Relaxed structures from a DFT study of a free-standing 0.88 nm thick (0001) film of NbSi2 (P6222); 4 atomic layers

They can include metastable forms, forms that only their symmetry keeps from distorting, and reference structures, such as a clean host or a free molecule. Many lattices were held, and may come from another functional.

A bulk crystal (NbSi2), relaxed in r2SCAN with the lattice free:
{"group": "P6_222", "cell": {"a": 4.806, "c": 6.589}, "sites": [["Nb", "3d", 0, 0.5, "1/6"], ["Si", "6j", 0.1582, 0.3164, 0.5]]}

A bulk crystal (NbSi2), relaxed in PBEsol with the lattice free:
{"group": "P6_222", "cell": {"a": 4.779, "c": 6.58}, "sites": [["Nb", "3d", 0, 0.5, "1/6"], ["Si", "6j", 0.1594, 0.3188, 0.5]]}

A bulk crystal (NbSi2), relaxed in RPBE with the lattice free:
{"group": "P6_222", "cell": {"a": 4.841, "c": 6.644}, "sites": [["Nb", "3d", 0, 0.5, "1/6"], ["Si", "6j", 0.1588, 0.3176, 0.5]]}

A film (4 Nb and 8 Si atoms), relaxed in PBEsol:
12
Lattice="4.8062 0 0 2.4031 4.1623 0 0 0 21.6" pbc="T T F"
Si 3.573 0.702 7.506
Nb 1.202 2.081 7.546
Si 3.636 3.461 7.506
Si 1.13 0.686 9.675
Si 6.079 3.476 9.675
Nb 3.605 2.081 9.756
Nb 2.403 0 11.844
Si 4.835 1.322 11.925
Si 2.374 2.841 11.925
Si 3.582 0.717 14.094
Nb 1.202 2.081 14.054
Si 3.627 3.445 14.094

A film (4 Nb and 8 Si atoms), relaxed in r2SCAN:
12
Lattice="4.8062 0 0 2.4031 4.1623 0 0 0 21.6" pbc="T T F"
Si 3.56 0.707 7.493
Nb 1.202 2.081 7.531
Si 3.649 3.455 7.493
Si 1.119 0.682 9.667
Si 6.09 3.48 9.667
Nb 3.605 2.081 9.757
Nb 2.403 0 11.843
Si 4.837 1.31 11.933
Si 2.372 2.852 11.933
Si 3.571 0.725 14.107
Nb 1.202 2.081 14.069
Si 3.639 3.437 14.107
